Relaxed structures from a DFT study of an adlayer of atomic H on N/Ti-terminated TiN(100)

They can include metastable forms and reference structures, such as a clean host or a free molecule. Learned potentials proposed many of the starting structures, and made any amorphous part.

A slab (H6N48Ti48), relaxed in rev-vdW-DF2 with the first 48 atoms held:
102
Lattice="10.7848 0 0 -4.148 9.9552 0 0 0 22.5" pbc="T T F"
N 0.01 0 6
Ti 2.084 0.415 6
N 4.158 0.83 6
Ti 6.232 1.244 6
N 8.306 1.659 6
Ti -0.405 2.074 6
N 1.669 2.489 6
Ti 3.743 2.904 6
N 5.817 3.318 6
Ti 7.891 3.733 6
N -0.82 4.148 6
Ti 1.254 4.563 6
N 3.328 4.978 6
Ti 5.402 5.392 6
N 7.476 5.807 6
Ti -1.234 6.222 6
N 0.84 6.637 6
Ti 2.914 7.052 6
N 4.988 7.466 6
Ti 7.062 7.881 6
N -1.649 8.296 6
Ti 0.425 8.711 6
N 2.499 9.126 6
Ti 4.573 9.54 6
Ti 0.01 0 8.115
N 2.084 0.415 8.115
Ti 4.158 0.83 8.115
N 6.232 1.244 8.115
Ti 8.306 1.659 8.115
N -0.405 2.074 8.115
Ti 1.669 2.489 8.115
N 3.743 2.904 8.115
Ti 5.817 3.318 8.115
N 7.891 3.733 8.115
Ti -0.82 4.148 8.115
N 1.254 4.563 8.115
Ti 3.328 4.978 8.115
N 5.402 5.392 8.115
Ti 7.476 5.807 8.115
N -1.234 6.222 8.115
Ti 0.84 6.637 8.115
N 2.914 7.052 8.115
Ti 4.988 7.466 8.115
N 7.062 7.881 8.115
Ti -1.649 8.296 8.115
N 0.425 8.711 8.115
Ti 2.499 9.126 8.115
N 4.573 9.54 8.115
N 0.012 0.003 10.241
Ti 2.079 0.411 10.202
N 4.162 0.831 10.234
Ti 6.268 1.253 10.226
N 8.305 1.665 10.223
Ti -0.446 2.074 10.204
N 1.66 2.482 10.235
Ti 3.749 2.933 10.217
Ti 7.88 3.738 10.226
N -0.82 4.147 10.241
Ti 1.274 4.567 10.217
N 3.338 4.979 10.248
N 7.469 5.802 10.241
Ti -1.257 6.216 10.221
N 0.845 6.635 10.246
N 4.992 7.473 10.248
Ti 7.049 7.851 10.219
N -1.649 8.296 10.237
Ti 0.436 8.701 10.217
N 2.502 9.119 10.25
Ti 4.571 9.547 10.216
N 5.819 3.325 10.256
Ti 5.4 5.419 10.268
Ti 2.957 7.024 10.261
Ti 0.034 0.044 12.235
Ti 4.131 0.824 12.218
Ti 1.645 2.454 12.223
Ti -0.813 4.12 12.241
Ti 0.758 6.634 12.232
Ti -1.655 8.32 12.231
Ti 2.465 9.212 12.241
Ti 5.856 3.236 12.254
N 7.895 3.73 12.336
N 2.085 0.414 12.372
N 6.22 1.242 12.374
Ti 8.336 1.664 12.426
N -0.395 2.077 12.358
N 3.737 2.871 12.373
N 1.228 4.545 12.372
Ti 3.228 4.816 12.381
N 5.4 5.368 12.413
Ti 7.592 5.802 12.418
N -1.223 6.223 12.39
N 2.874 7.07 12.427
Ti 5.091 7.623 12.365
N 7.079 7.909 12.363
N 0.425 8.712 12.375
N 4.581 9.556 12.354
H 5.335 5.597 13.437
H 3.229 6.908 13.413
H 3.347 5.039 14.142
H 4.849 7.394 14.115
H 8.312 1.659 14.186
H 7.44 5.723 14.17

A slab (H10N48Ti48), relaxed in rev-vdW-DF2 with the first 48 atoms held:
106
Lattice="10.7848 0 0 -4.148 9.9552 0 0 0 22.5" pbc="T T F"
N 0.01 0 6
Ti 2.084 0.415 6
N 4.158 0.83 6
Ti 6.232 1.244 6
N 8.306 1.659 6
Ti -0.405 2.074 6
N 1.669 2.489 6
Ti 3.743 2.904 6
N 5.817 3.318 6
Ti 7.891 3.733 6
N -0.82 4.148 6
Ti 1.254 4.563 6
N 3.328 4.978 6
Ti 5.402 5.392 6
N 7.476 5.807 6
Ti -1.234 6.222 6
N 0.84 6.637 6
Ti 2.914 7.052 6
N 4.988 7.466 6
Ti 7.062 7.881 6
N -1.649 8.296 6
Ti 0.425 8.711 6
N 2.499 9.126 6
Ti 4.573 9.54 6
Ti 0.01 0 8.115
N 2.084 0.415 8.115
Ti 4.158 0.83 8.115
N 6.232 1.244 8.115
Ti 8.306 1.659 8.115
N -0.405 2.074 8.115
Ti 1.669 2.489 8.115
N 3.743 2.904 8.115
Ti 5.817 3.318 8.115
N 7.891 3.733 8.115
Ti -0.82 4.148 8.115
N 1.254 4.563 8.115
Ti 3.328 4.978 8.115
N 5.402 5.392 8.115
Ti 7.476 5.807 8.115
N -1.234 6.222 8.115
Ti 0.84 6.637 8.115
N 2.914 7.052 8.115
Ti 4.988 7.466 8.115
N 7.062 7.881 8.115
Ti -1.649 8.296 8.115
N 0.425 8.711 8.115
Ti 2.499 9.126 8.115
N 4.573 9.54 8.115
N 0.013 0.002 10.216
Ti 2.117 0.414 10.197
N 4.163 0.827 10.237
N 8.308 1.66 10.236
Ti -0.403 2.075 10.2
N 1.669 2.491 10.237
N 5.813 3.313 10.233
Ti 7.862 3.729 10.195
N -0.821 4.146 10.22
Ti 1.278 4.59 10.205
N 3.323 4.977 10.235
N 7.472 5.807 10.23
Ti -1.211 6.231 10.206
N 0.838 6.645 10.234
N 4.983 7.457 10.239
Ti 7.061 7.877 10.211
N -1.642 8.295 10.236
N 2.498 9.129 10.229
Ti 4.543 9.533 10.206
Ti 6.201 1.245 10.268
Ti 3.773 2.907 10.271
Ti 5.365 5.359 10.254
Ti 2.881 7.047 10.264
Ti 0.461 8.716 10.258
Ti 8.417 1.675 12.228
Ti 1.564 2.478 12.226
Ti -0.828 4.144 12.208
Ti 7.554 5.83 12.217
Ti 5.092 7.548 12.219
Ti -1.738 8.272 12.227
Ti -4.129 9.953 12.199
Ti 3.979 0.796 12.341
Ti 6.001 3.356 12.336
Ti 3.192 4.95 12.335
Ti 2.66 9.166 12.334
N 2.045 0.41 12.362
N 6.277 1.259 12.446
N -0.401 2.073 12.379
N 7.936 3.739 12.361
N 1.222 4.538 12.372
N 5.444 5.423 12.447
N -1.259 6.213 12.375
Ti 0.704 6.53 12.363
N 2.948 7.059 12.444
N 7.07 7.885 12.389
N 0.396 8.711 12.423
N 4.619 9.56 12.372
N 3.706 2.898 12.451
H 5.936 1.179 13.446
H 5.023 5.258 13.422
H 0.699 8.657 13.432
H 4.049 2.933 13.451
H 2.661 7.086 13.46
H 4.213 0.832 14.113
H 5.775 3.323 14.11
H 3.527 5.019 14.105
H 0.855 6.737 14.128
H 2.483 9.103 14.112

A slab (H10N48Ti48), relaxed in rev-vdW-DF2 with the first 48 atoms held:
106
Lattice="10.7848 0 0 -4.148 9.9552 0 0 0 22.5" pbc="T T F"
N 0.01 0 6
Ti 2.084 0.415 6
N 4.158 0.83 6
Ti 6.232 1.244 6
N 8.306 1.659 6
Ti -0.405 2.074 6
N 1.669 2.489 6
Ti 3.743 2.904 6
N 5.817 3.318 6
Ti 7.891 3.733 6
N -0.82 4.148 6
Ti 1.254 4.563 6
N 3.328 4.978 6
Ti 5.402 5.392 6
N 7.476 5.807 6
Ti -1.234 6.222 6
N 0.84 6.637 6
Ti 2.914 7.052 6
N 4.988 7.466 6
Ti 7.062 7.881 6
N -1.649 8.296 6
Ti 0.425 8.711 6
N 2.499 9.126 6
Ti 4.573 9.54 6
Ti 0.01 0 8.115
N 2.084 0.415 8.115
Ti 4.158 0.83 8.115
N 6.232 1.244 8.115
Ti 8.306 1.659 8.115
N -0.405 2.074 8.115
Ti 1.669 2.489 8.115
N 3.743 2.904 8.115
Ti 5.817 3.318 8.115
N 7.891 3.733 8.115
Ti -0.82 4.148 8.115
N 1.254 4.563 8.115
Ti 3.328 4.978 8.115
N 5.402 5.392 8.115
Ti 7.476 5.807 8.115
N -1.234 6.222 8.115
Ti 0.84 6.637 8.115
N 2.914 7.052 8.115
Ti 4.988 7.466 8.115
N 7.062 7.881 8.115
Ti -1.649 8.296 8.115
N 0.425 8.711 8.115
Ti 2.499 9.126 8.115
N 4.573 9.54 8.115
N 4.153 0.833 10.246
Ti 6.203 1.27 10.202
N 8.303 1.661 10.231
Ti -0.391 2.042 10.207
N 5.82 3.316 10.233
Ti 7.857 3.75 10.202
N -0.818 4.147 10.228
Ti 1.289 4.563 10.207
N 3.337 4.972 10.237
N 7.471 5.811 10.246
Ti -1.263 6.247 10.202
N 0.836 6.639 10.231
Ti 2.927 7.019 10.207
N -1.646 8.294 10.233
Ti 0.39 8.728 10.202
N 2.5 9.124 10.228
Ti 4.608 9.54 10.207
N -4.13 9.95 10.237
Ti 2.086 0.383 10.261
N 1.674 2.485 10.253
Ti 3.773 2.914 10.261
Ti 5.404 5.36 10.261
N 4.993 7.463 10.253
Ti 7.092 7.892 10.261
Ti 8.307 1.658 12.225
Ti 1.579 2.549 12.237
Ti -0.817 4.146 12.21
Ti 0.841 6.636 12.225
Ti 4.898 7.526 12.237
Ti 2.502 9.124 12.21
Ti 10.659 0.09 12.379
N 2.07 0.44 12.403
Ti 4.271 0.754 12.393
N 6.253 1.227 12.368
N -0.421 2.097 12.372
N 3.715 2.907 12.403
Ti 5.942 3.235 12.359
N 7.916 3.72 12.368
N 1.227 4.569 12.372
Ti 3.193 5.068 12.379
N 5.388 5.417 12.402
Ti 7.589 5.732 12.393
N -1.213 6.204 12.368
N 2.897 7.075 12.372
N 7.033 7.885 12.402
Ti -1.524 8.213 12.358
N 0.449 8.698 12.368
N 4.545 9.547 12.372
H 2.103 0.186 13.427
H 3.962 2.974 13.427
H 5.421 5.164 13.427
H 7.28 7.952 13.427
H 4.023 0.92 14.129
H 5.687 3.405 14.099
H 3.366 4.953 14.137
H 7.341 5.898 14.129
H -1.78 8.383 14.099
H -4.1 9.93 14.137

A slab (H10N48Ti48), relaxed in rev-vdW-DF2 with the first 48 atoms held:
106
Lattice="10.7848 0 0 -4.148 9.9552 0 0 0 22.5" pbc="T T F"
N 0.01 0 6
Ti 2.084 0.415 6
N 4.158 0.83 6
Ti 6.232 1.244 6
N 8.306 1.659 6
Ti -0.405 2.074 6
N 1.669 2.489 6
Ti 3.743 2.904 6
N 5.817 3.318 6
Ti 7.891 3.733 6
N -0.82 4.148 6
Ti 1.254 4.563 6
N 3.328 4.978 6
Ti 5.402 5.392 6
N 7.476 5.807 6
Ti -1.234 6.222 6
N 0.84 6.637 6
Ti 2.914 7.052 6
N 4.988 7.466 6
Ti 7.062 7.881 6
N -1.649 8.296 6
Ti 0.425 8.711 6
N 2.499 9.126 6
Ti 4.573 9.54 6
Ti 0.01 0 8.115
N 2.084 0.415 8.115
Ti 4.158 0.83 8.115
N 6.232 1.244 8.115
Ti 8.306 1.659 8.115
N -0.405 2.074 8.115
Ti 1.669 2.489 8.115
N 3.743 2.904 8.115
Ti 5.817 3.318 8.115
N 7.891 3.733 8.115
Ti -0.82 4.148 8.115
N 1.254 4.563 8.115
Ti 3.328 4.978 8.115
N 5.402 5.392 8.115
Ti 7.476 5.807 8.115
N -1.234 6.222 8.115
Ti 0.84 6.637 8.115
N 2.914 7.052 8.115
Ti 4.988 7.466 8.115
N 7.062 7.881 8.115
Ti -1.649 8.296 8.115
N 0.425 8.711 8.115
Ti 2.499 9.126 8.115
N 4.573 9.54 8.115
N 4.161 0.838 10.239
Ti 6.196 1.269 10.198
N 8.308 1.66 10.226
Ti -0.369 2.077 10.205
N 1.677 2.487 10.24
N 5.811 3.313 10.239
Ti 7.863 3.759 10.202
N -0.821 4.151 10.233
Ti 1.285 4.542 10.203
N 3.333 4.971 10.24
N 7.47 5.802 10.242
Ti -1.263 6.241 10.205
N 0.836 6.637 10.233
Ti 2.925 7.018 10.205
N 4.992 7.459 10.247
N -1.646 8.305 10.242
Ti 0.391 8.727 10.202
N 2.499 9.124 10.226
Ti 4.588 9.53 10.212
N -4.129 9.954 10.247
Ti 2.115 0.426 10.257
Ti 3.736 2.908 10.268
Ti 5.404 5.359 10.257
Ti 7.101 7.855 10.257
Ti 10.702 0.062 12.228
Ti 8.315 1.651 12.211
Ti -0.825 4.151 12.224
Ti 0.835 6.64 12.224
Ti 4.895 7.528 12.229
Ti 2.51 9.121 12.211
N 2.055 0.406 12.395
Ti 4.286 0.749 12.372
N 6.259 1.227 12.367
N -0.433 2.082 12.366
Ti 1.534 2.57 12.386
N 3.738 2.907 12.406
Ti 5.941 3.232 12.371
N 7.915 3.719 12.368
N 1.227 4.582 12.374
Ti 3.201 5.072 12.386
N 5.399 5.423 12.395
Ti 7.586 5.728 12.381
N -1.214 6.208 12.372
N 2.895 7.075 12.365
N 7.016 7.911 12.419
Ti -1.533 8.225 12.381
N 0.448 8.694 12.368
N 4.562 9.548 12.389
H 2.304 0.539 13.416
H 5.375 5.141 13.416
H 7.31 7.722 13.425
H 3.762 2.896 13.455
H 4.015 0.85 14.108
H 1.644 2.353 14.133
H 5.742 3.444 14.108
H 3.443 5.051 14.133
H 7.358 5.952 14.121
H -1.833 8.347 14.121

A slab (H10N48Ti48), relaxed in rev-vdW-DF2 with the first 48 atoms held:
106
Lattice="10.7848 0 0 -4.148 9.9552 0 0 0 22.5" pbc="T T F"
N 0.01 0 6
Ti 2.084 0.415 6
N 4.158 0.83 6
Ti 6.232 1.244 6
N 8.306 1.659 6
Ti -0.405 2.074 6
N 1.669 2.489 6
Ti 3.743 2.904 6
N 5.817 3.318 6
Ti 7.891 3.733 6
N -0.82 4.148 6
Ti 1.254 4.563 6
N 3.328 4.978 6
Ti 5.402 5.392 6
N 7.476 5.807 6
Ti -1.234 6.222 6
N 0.84 6.637 6
Ti 2.914 7.052 6
N 4.988 7.466 6
Ti 7.062 7.881 6
N -1.649 8.296 6
Ti 0.425 8.711 6
N 2.499 9.126 6
Ti 4.573 9.54 6
Ti 0.01 0 8.115
N 2.084 0.415 8.115
Ti 4.158 0.83 8.115
N 6.232 1.244 8.115
Ti 8.306 1.659 8.115
N -0.405 2.074 8.115
Ti 1.669 2.489 8.115
N 3.743 2.904 8.115
Ti 5.817 3.318 8.115
N 7.891 3.733 8.115
Ti -0.82 4.148 8.115
N 1.254 4.563 8.115
Ti 3.328 4.978 8.115
N 5.402 5.392 8.115
Ti 7.476 5.807 8.115
N -1.234 6.222 8.115
Ti 0.84 6.637 8.115
N 2.914 7.052 8.115
Ti 4.988 7.466 8.115
N 7.062 7.881 8.115
Ti -1.649 8.296 8.115
N 0.425 8.711 8.115
Ti 2.499 9.126 8.115
N 4.573 9.54 8.115
N 0.013 0.011 10.246
N 4.154 0.836 10.244
Ti 6.233 1.253 10.209
N 8.307 1.661 10.228
N 1.655 2.486 10.204
N 5.816 3.316 10.249
Ti 7.917 3.698 10.213
N -0.814 4.142 10.247
N 3.321 4.965 10.244
Ti 5.378 5.377 10.203
N 7.472 5.806 10.229
Ti -1.223 6.202 10.209
N 0.842 6.634 10.242
Ti 2.919 7.024 10.203
N 4.989 7.471 10.229
Ti 7.059 7.912 10.2
N -1.648 8.3 10.239
Ti 0.418 8.736 10.212
N 2.506 9.121 10.234
Ti 4.587 9.579 10.204
Ti 2.071 0.455 10.257
Ti -0.407 2.073 10.268
Ti 3.71 2.896 10.268
Ti 1.262 4.522 10.259
Ti 5.884 3.348 12.243
Ti 7.444 5.833 12.212
Ti 0.848 6.712 12.227
Ti 4.991 7.463 12.223
Ti -1.643 8.225 12.225
Ti 2.536 9.1 12.227
Ti 1.669 2.49 12.283
N 2.1 0.39 12.405
Ti 4.31 0.721 12.381
N 6.246 1.237 12.362
Ti 8.222 1.62 12.408
N -0.397 2.073 12.426
N 3.78 2.913 12.421
N 7.874 3.751 12.365
Ti -0.97 4.264 12.386
N 1.268 4.593 12.411
Ti 3.433 5.127 12.39
N 5.428 5.404 12.366
N -1.244 6.246 12.369
N 2.92 7.075 12.364
N 7.063 7.857 12.356
N 0.441 8.689 12.375
N 4.564 9.519 12.36
Ti 6.558 9.8 12.391
H 2.003 0.599 13.435
H 3.514 2.84 13.443
H 1.209 4.365 13.439
H -0.499 2.074 13.473
H 4.101 0.846 14.132
H 1.733 2.492 14.061
H -0.691 4.212 14.131
H 3.312 4.952 14.144
H -3.992 9.926 14.135
H 8.296 1.661 14.157

A slab (H12N48Ti48), relaxed in rev-vdW-DF2 with the first 48 atoms held:
108
Lattice="10.7848 0 0 -4.148 9.9552 0 0 0 22.5" pbc="T T F"
N 0.01 0 6
Ti 2.084 0.415 6
N 4.158 0.83 6
Ti 6.232 1.244 6
N 8.306 1.659 6
Ti -0.405 2.074 6
N 1.669 2.489 6
Ti 3.743 2.904 6
N 5.817 3.318 6
Ti 7.891 3.733 6
N -0.82 4.148 6
Ti 1.254 4.563 6
N 3.328 4.978 6
Ti 5.402 5.392 6
N 7.476 5.807 6
Ti -1.234 6.222 6
N 0.84 6.637 6
Ti 2.914 7.052 6
N 4.988 7.466 6
Ti 7.062 7.881 6
N -1.649 8.296 6
Ti 0.425 8.711 6
N 2.499 9.126 6
Ti 4.573 9.54 6
Ti 0.01 0 8.115
N 2.084 0.415 8.115
Ti 4.158 0.83 8.115
N 6.232 1.244 8.115
Ti 8.306 1.659 8.115
N -0.405 2.074 8.115
Ti 1.669 2.489 8.115
N 3.743 2.904 8.115
Ti 5.817 3.318 8.115
N 7.891 3.733 8.115
Ti -0.82 4.148 8.115
N 1.254 4.563 8.115
Ti 3.328 4.978 8.115
N 5.402 5.392 8.115
Ti 7.476 5.807 8.115
N -1.234 6.222 8.115
Ti 0.84 6.637 8.115
N 2.914 7.052 8.115
Ti 4.988 7.466 8.115
N 7.062 7.881 8.115
Ti -1.649 8.296 8.115
N 0.425 8.711 8.115
Ti 2.499 9.126 8.115
N 4.573 9.54 8.115
N 0.011 0 10.217
Ti 2.112 0.441 10.197
N 4.161 0.827 10.232
N 8.307 1.661 10.23
Ti -0.382 2.079 10.199
N 1.675 2.493 10.234
N 5.808 3.313 10.229
Ti 7.871 3.73 10.198
N -0.814 4.145 10.228
N 3.321 4.975 10.207
N 7.47 5.808 10.228
Ti -1.205 6.224 10.201
N 0.842 6.633 10.234
N 4.987 7.46 10.237
Ti 7.062 7.88 10.204
N -1.647 8.299 10.235
N 2.493 9.13 10.227
Ti 4.542 9.535 10.197
Ti 6.194 1.246 10.26
Ti 3.745 2.903 10.271
Ti 1.297 4.562 10.255
Ti 5.355 5.355 10.258
Ti 2.881 7.048 10.263
Ti 0.459 8.713 10.261
Ti 8.398 1.674 12.219
Ti -0.888 4.137 12.21
Ti 7.54 5.825 12.213
Ti 5.09 7.56 12.218
Ti -1.744 8.282 12.225
Ti -4.141 9.952 12.204
Ti 4.009 0.793 12.337
Ti 5.999 3.343 12.34
Ti 3.34 4.996 12.29
Ti 0.668 6.611 12.347
Ti 2.664 9.171 12.331
N 2.047 0.394 12.371
N 6.271 1.253 12.441
N -0.421 2.07 12.363
Ti 1.546 2.375 12.364
N 3.731 2.905 12.43
N 7.932 3.739 12.365
N 1.241 4.582 12.433
N -1.268 6.22 12.371
N 2.959 7.074 12.437
N 7.066 7.886 12.38
N 0.392 8.706 12.445
N 4.617 9.559 12.367
N 5.448 5.43 12.46
H 5.899 1.194 13.439
H 1.405 4.244 13.437
H 5.054 5.241 13.449
H 2.629 7.015 13.442
H 0.728 8.769 13.448
H 3.86 2.926 13.471
H 4.292 0.825 14.098
H 1.557 2.705 14.125
H 5.833 3.342 14.114
H 3.507 5.035 14.083
H 0.899 6.662 14.115
H 2.455 9.118 14.104

A slab (H12N48Ti48), relaxed in rev-vdW-DF2 with the first 48 atoms held:
108
Lattice="10.7848 0 0 -4.148 9.9552 0 0 0 22.5" pbc="T T F"
N 0.01 0 6
Ti 2.084 0.415 6
N 4.158 0.83 6
Ti 6.232 1.244 6
N 8.306 1.659 6
Ti -0.405 2.074 6
N 1.669 2.489 6
Ti 3.743 2.904 6
N 5.817 3.318 6
Ti 7.891 3.733 6
N -0.82 4.148 6
Ti 1.254 4.563 6
N 3.328 4.978 6
Ti 5.402 5.392 6
N 7.476 5.807 6
Ti -1.234 6.222 6
N 0.84 6.637 6
Ti 2.914 7.052 6
N 4.988 7.466 6
Ti 7.062 7.881 6
N -1.649 8.296 6
Ti 0.425 8.711 6
N 2.499 9.126 6
Ti 4.573 9.54 6
Ti 0.01 0 8.115
N 2.084 0.415 8.115
Ti 4.158 0.83 8.115
N 6.232 1.244 8.115
Ti 8.306 1.659 8.115
N -0.405 2.074 8.115
Ti 1.669 2.489 8.115
N 3.743 2.904 8.115
Ti 5.817 3.318 8.115
N 7.891 3.733 8.115
Ti -0.82 4.148 8.115
N 1.254 4.563 8.115
Ti 3.328 4.978 8.115
N 5.402 5.392 8.115
Ti 7.476 5.807 8.115
N -1.234 6.222 8.115
Ti 0.84 6.637 8.115
N 2.914 7.052 8.115
Ti 4.988 7.466 8.115
N 7.062 7.881 8.115
Ti -1.649 8.296 8.115
N 0.425 8.711 8.115
Ti 2.499 9.126 8.115
N 4.573 9.54 8.115
Ti 2.107 0.423 10.207
N 4.159 0.827 10.224
N 8.299 1.651 10.241
Ti -0.407 2.076 10.216
N 1.676 2.501 10.236
N 5.818 3.315 10.229
Ti 7.869 3.723 10.208
N -0.814 4.15 10.227
Ti 1.291 4.6 10.245
N 3.338 4.977 10.237
Ti 5.379 5.389 10.204
N 7.482 5.808 10.224
Ti -1.207 6.223 10.188
N 0.849 6.644 10.232
N 4.982 7.462 10.234
Ti 7.037 7.874 10.195
N -1.652 8.294 10.232
N 2.494 9.129 10.209
Ti 4.533 9.505 10.241
N -4.146 9.949 10.223
Ti 6.2 1.238 10.25
Ti 3.78 2.907 10.253
Ti 2.908 7.057 10.277
Ti 0.469 8.712 10.269
Ti 0.063 0.025 12.202
Ti 8.383 1.743 12.226
Ti 1.575 2.415 12.215
Ti -0.886 4.13 12.216
Ti 7.501 5.801 12.215
Ti -1.738 8.288 12.218
Ti 3.991 0.803 12.327
Ti 3.442 5 12.336
Ti 0.663 6.588 12.345
Ti 2.533 9.143 12.295
N 2.042 0.396 12.377
N 6.252 1.256 12.41
N -0.415 2.076 12.389
N 3.711 2.9 12.435
Ti 5.939 3.426 12.354
N 7.917 3.749 12.382
N 1.212 4.535 12.436
N 5.44 5.402 12.38
N -1.272 6.217 12.35
N 2.931 7.05 12.436
Ti 5.143 7.396 12.354
N 7.083 7.882 12.356
N 4.588 9.584 12.436
N 0.388 8.7 12.453
H 5.969 1.292 13.426
H 1.678 4.69 13.412
H 4.597 9.132 13.424
H 4.011 2.867 13.451
H 2.759 7.119 13.47
H 0.701 8.752 13.468
H 4.171 0.86 14.105
H 5.781 3.213 14.118
H 3.049 4.874 14.093
H 0.823 6.631 14.117
H 5 7.761 14.111
H 2.449 9.145 14.083

A slab (H12N48Ti48), relaxed in rev-vdW-DF2 with the first 48 atoms held:
108
Lattice="10.7848 0 0 -4.148 9.9552 0 0 0 22.5" pbc="T T F"
N 0.01 0 6
Ti 2.084 0.415 6
N 4.158 0.83 6
Ti 6.232 1.244 6
N 8.306 1.659 6
Ti -0.405 2.074 6
N 1.669 2.489 6
Ti 3.743 2.904 6
N 5.817 3.318 6
Ti 7.891 3.733 6
N -0.82 4.148 6
Ti 1.254 4.563 6
N 3.328 4.978 6
Ti 5.402 5.392 6
N 7.476 5.807 6
Ti -1.234 6.222 6
N 0.84 6.637 6
Ti 2.914 7.052 6
N 4.988 7.466 6
Ti 7.062 7.881 6
N -1.649 8.296 6
Ti 0.425 8.711 6
N 2.499 9.126 6
Ti 4.573 9.54 6
Ti 0.01 0 8.115
N 2.084 0.415 8.115
Ti 4.158 0.83 8.115
N 6.232 1.244 8.115
Ti 8.306 1.659 8.115
N -0.405 2.074 8.115
Ti 1.669 2.489 8.115
N 3.743 2.904 8.115
Ti 5.817 3.318 8.115
N 7.891 3.733 8.115
Ti -0.82 4.148 8.115
N 1.254 4.563 8.115
Ti 3.328 4.978 8.115
N 5.402 5.392 8.115
Ti 7.476 5.807 8.115
N -1.234 6.222 8.115
Ti 0.84 6.637 8.115
N 2.914 7.052 8.115
Ti 4.988 7.466 8.115
N 7.062 7.881 8.115
Ti -1.649 8.296 8.115
N 0.425 8.711 8.115
Ti 2.499 9.126 8.115
N 4.573 9.54 8.115
N 0.014 0.002 10.226
Ti 2.124 0.444 10.203
N 4.164 0.826 10.231
Ti 6.195 1.239 10.211
N 8.312 1.658 10.229
Ti -0.371 2.082 10.193
N 1.68 2.494 10.241
N 5.808 3.323 10.244
Ti 7.864 3.735 10.202
N -0.819 4.143 10.234
N 3.325 4.981 10.208
Ti 5.354 5.39 10.25
N 7.467 5.806 10.236
Ti -1.214 6.221 10.208
N 0.848 6.638 10.235
N 4.979 7.458 10.242
Ti 7.038 7.874 10.206
N -1.648 8.302 10.239
N 2.498 9.126 10.239
Ti 4.548 9.509 10.195
Ti 3.744 2.901 10.266
Ti 1.296 4.566 10.255
Ti 2.911 7.054 10.268
Ti 0.467 8.718 10.255
Ti 0.005 0.002 12.217
Ti 8.351 1.66 12.214
Ti -0.896 4.118 12.219
Ti 7.535 5.823 12.223
Ti -1.733 8.304 12.226
N 2.062 0.396 12.349
Ti 3.341 4.975 12.29
Ti 0.661 6.619 12.35
Ti 4.122 0.814 12.397
N 6.26 1.247 12.359
N -0.427 2.066 12.352
Ti 1.554 2.352 12.381
N 3.735 2.894 12.442
Ti 5.982 3.234 12.385
N 7.915 3.728 12.366
N 1.224 4.563 12.422
N 5.427 5.396 12.402
N -1.274 6.213 12.371
N 2.929 7.056 12.403
Ti 5.102 7.598 12.39
N 7.079 7.892 12.367
N 0.397 8.697 12.435
Ti 2.605 9.251 12.365
N 4.598 9.57 12.371
H 1.473 4.437 13.445
H 5.194 5.374 13.434
H 2.797 7.088 13.443
H 0.754 8.771 13.445
H 3.778 2.981 13.491
H 4.089 0.708 14.144
H 1.573 2.62 14.13
H 5.815 3.445 14.127
H 3.341 4.973 14.065
H 0.83 6.627 14.111
H 5.074 7.344 14.132
H 2.336 9.038 14.1

A slab (H12N48Ti48), relaxed in rev-vdW-DF2 with the first 48 atoms held:
108
Lattice="10.7848 0 0 -4.148 9.9552 0 0 0 22.5" pbc="T T F"
N 0.01 0 6
Ti 2.084 0.415 6
N 4.158 0.83 6
Ti 6.232 1.244 6
N 8.306 1.659 6
Ti -0.405 2.074 6
N 1.669 2.489 6
Ti 3.743 2.904 6
N 5.817 3.318 6
Ti 7.891 3.733 6
N -0.82 4.148 6
Ti 1.254 4.563 6
N 3.328 4.978 6
Ti 5.402 5.392 6
N 7.476 5.807 6
Ti -1.234 6.222 6
N 0.84 6.637 6
Ti 2.914 7.052 6
N 4.988 7.466 6
Ti 7.062 7.881 6
N -1.649 8.296 6
Ti 0.425 8.711 6
N 2.499 9.126 6
Ti 4.573 9.54 6
Ti 0.01 0 8.115
N 2.084 0.415 8.115
Ti 4.158 0.83 8.115
N 6.232 1.244 8.115
Ti 8.306 1.659 8.115
N -0.405 2.074 8.115
Ti 1.669 2.489 8.115
N 3.743 2.904 8.115
Ti 5.817 3.318 8.115
N 7.891 3.733 8.115
Ti -0.82 4.148 8.115
N 1.254 4.563 8.115
Ti 3.328 4.978 8.115
N 5.402 5.392 8.115
Ti 7.476 5.807 8.115
N -1.234 6.222 8.115
Ti 0.84 6.637 8.115
N 2.914 7.052 8.115
Ti 4.988 7.466 8.115
N 7.062 7.881 8.115
Ti -1.649 8.296 8.115
N 0.425 8.711 8.115
Ti 2.499 9.126 8.115
N 4.573 9.54 8.115
Ti 2.099 0.446 10.197
N 4.154 0.831 10.236
N 8.304 1.661 10.235
Ti -0.383 2.089 10.205
N 1.676 2.499 10.243
N 5.812 3.326 10.237
Ti 7.872 3.772 10.207
N -0.811 4.153 10.243
N 3.346 4.97 10.207
N 7.476 5.811 10.222
Ti -1.233 6.214 10.201
N 0.845 6.63 10.238
N 4.983 7.459 10.239
Ti 7.043 7.843 10.198
N -1.66 8.298 10.233
Ti 0.428 8.706 10.208
N 2.493 9.125 10.243
Ti 4.564 9.511 10.2
N -4.139 9.951 10.228
Ti 6.188 1.263 10.251
Ti 3.742 2.909 10.265
Ti 1.296 4.564 10.255
Ti 5.401 5.396 10.261
Ti 2.925 7.02 10.262
Ti 0.009 0.001 12.219
Ti 8.385 1.649 12.213
Ti -0.877 4.136 12.236
Ti -1.689 8.3 12.229
Ti 2.509 9.133 12.228
Ti 5.99 3.329 12.35
Ti 3.32 4.975 12.288
N 2.056 0.387 12.372
Ti 4.055 0.701 12.351
N 6.269 1.235 12.443
N -0.427 2.065 12.367
Ti 1.551 2.36 12.395
N 3.722 2.893 12.406
N 7.926 3.733 12.359
N 1.223 4.561 12.411
N 5.405 5.394 12.44
Ti 7.573 5.855 12.404
N -1.243 6.232 12.356
Ti 0.69 6.73 12.368
N 2.907 7.078 12.412
Ti 5.079 7.618 12.383
N 7.071 7.904 12.352
N 0.406 8.712 12.357
N 4.575 9.567 12.354
H 5.807 1.302 13.426
H 3.878 2.909 13.444
H 1.487 4.592 13.437
H 2.96 6.78 13.432
H 5.453 5.503 13.486
H 4.407 0.857 14.097
H 1.598 2.595 14.139
H 5.76 3.232 14.101
H 3.244 5.04 14.064
H 0.898 6.608 14.118
H 4.879 7.487 14.13
H 7.511 5.826 14.152
